Relaxed structures from a DFT study of S on O's site next to a vacancy of O in ZnO (P63mc)

They can include metastable forms, forms that only their symmetry keeps from distorting, and reference structures, such as a clean host or a free molecule. Many lattices were held, and may come from another functional. Learned potentials proposed many of the starting structures, and made any amorphous part.

A supercell with the defect (68 O, 1 S and 70 Zn atoms), relaxed in r2SCAN:
139
Lattice="0 11.2078 -5.2115 8.0885 -8.4059 -5.2115 -8.0885 -8.4059 -5.2115" pbc="T T T"
O -0.002 -9.345 -13.641
Zn 1.543 -4.626 -13.109
Zn -1.446 -4.531 -13.097
Zn -0.038 -2.08 -13.087
Zn -0.032 -7.481 -12.998
Zn -3.241 -1.873 -13.033
Zn 3.226 -1.835 -12.999
O -3.215 -7.463 -11.084
O -1.593 -4.664 -11.113
O 1.604 -4.661 -11.119
O -3.221 -1.89 -11.057
O -0.002 -1.89 -11.107
O -4.826 0.861 -11.051
O -1.619 0.937 -11.052
O 1.617 0.924 -11.059
O -0.061 -13.068 -10.998
O -1.629 -10.252 -11.045
O 1.613 -10.298 -11.034
O 0.001 -7.481 -11.03
O 3.238 -7.483 -11.025
O 3.238 -1.856 -11.03
O 4.87 0.952 -11.038
Zn 3.226 -3.742 -10.456
Zn -1.607 -0.937 -10.46
Zn 1.603 -12.178 -10.418
Zn -1.666 -12.101 -10.406
Zn 0.002 -9.349 -10.416
Zn -1.612 -6.52 -10.44
Zn 1.619 -6.523 -10.449
Zn -3.212 -3.756 -10.444
Zn 0.005 -3.739 -10.424
Zn -4.837 -0.997 -10.405
Zn 1.596 -0.944 -10.444
Zn 4.857 -0.919 -10.421
Zn -3.246 1.871 -10.433
Zn 0.002 1.868 -10.439
Zn 3.23 1.864 -10.434
Zn 6.495 1.894 -10.42
Zn -6.472 1.638 -10.337
Zn -0.227 -14.809 -10.025
O -4.82 -6.525 -8.52
O -1.612 -6.53 -8.46
O 1.621 -6.528 -8.468
O -3.229 -3.739 -8.46
O 0.003 -3.739 -8.459
O 3.235 -3.732 -8.473
O -1.62 -0.941 -8.479
O 1.61 -0.936 -8.461
O -3.249 1.868 -8.455
O -0.002 1.876 -8.457
O 3.238 1.873 -8.454
O -1.624 4.672 -8.453
O 1.628 4.677 -8.46
O -1.603 -12.162 -8.426
O 1.56 -12.21 -8.431
O 3.218 -9.367 -8.437
O -3.238 -9.342 -8.445
O -0.002 -9.347 -8.44
O 4.857 -6.553 -8.425
O -6.483 -3.762 -8.419
O 6.475 -3.743 -8.424
O -4.862 -0.943 -8.429
O 4.869 -0.906 -8.447
O -6.482 1.856 -8.374
O 6.507 1.952 -8.436
O -4.846 4.688 -8.376
O 4.886 4.664 -8.439
Zn 3.247 -1.859 -7.853
Zn -1.623 0.925 -7.854
Zn 4.887 0.978 -7.852
Zn -4.858 -10.275 -7.818
Zn -1.617 -10.287 -7.819
Zn 1.595 -10.325 -7.83
Zn 4.862 -10.251 -7.804
Zn -3.232 -7.467 -7.83
Zn 0.006 -7.471 -7.84
Zn 3.223 -7.486 -7.836
Zn -4.843 -4.684 -7.816
Zn -1.614 -4.668 -7.817
Zn 1.625 -4.665 -7.829
Zn 4.844 -4.676 -7.824
Zn -6.478 -1.887 -7.801
Zn -3.23 -1.873 -7.82
Zn -0.011 -1.87 -7.837
Zn 6.461 -1.874 -7.808
Zn -4.843 0.925 -7.784
Zn 1.617 0.936 -7.843
Zn -3.222 3.721 -7.789
Zn 0.007 3.75 -7.837
Zn 3.253 3.745 -7.835
Zn -1.624 6.536 -7.81
Zn 1.615 6.536 -7.804
O -3.165 -7.467 -5.85
O 0.025 -7.475 -5.86
O 3.217 -7.479 -5.855
O 1.614 -4.659 -5.853
O -0.017 -1.869 -5.862
O 3.249 -1.863 -5.874
O -1.632 0.931 -5.879
O 1.618 0.939 -5.858
O -0.002 3.758 -5.866
O 3.236 3.755 -5.858
S -6.544 -7.43 -5.8
O 6.441 -7.426 -5.787
O -1.607 -4.659 -5.84
O 4.828 -4.656 -5.842
O -4.805 -4.602 -5.836
O -3.219 -1.832 -5.843
O -3.235 3.715 -5.819
O -1.643 6.508 -5.837
O 1.615 6.517 -5.827
O -0.034 9.261 -5.835
Zn 1.617 -0.951 -5.281
Zn -0.024 1.884 -5.292
Zn 3.257 1.882 -5.283
Zn -1.561 -6.526 -5.217
Zn 1.622 -6.524 -5.224
Zn 4.797 -6.52 -5.208
Zn -3.194 -3.681 -5.199
Zn 0.008 -3.726 -5.205
Zn 3.22 -3.716 -5.215
Zn -4.86 -0.95 -5.206
Zn -1.604 -0.909 -5.193
Zn 4.844 -0.911 -5.214
Zn -3.228 1.849 -5.186
Zn 1.615 4.649 -5.188
Zn -1.621 4.65 -5.188
Zn -0.025 7.405 -5.195
Zn -4.653 -6.426 -5.13
O 1.62 -0.97 -3.307
O -0.041 1.89 -3.329
O -3.237 -3.72 -3.221
O -0.003 -3.741 -3.231
O 3.231 -3.741 -3.238
O -1.604 -0.91 -3.213
Zn 1.606 0.942 -2.852
Zn 0.012 -1.868 -2.602
Zn -1.59 0.961 -2.55
Zn -0.011 3.694 -2.553
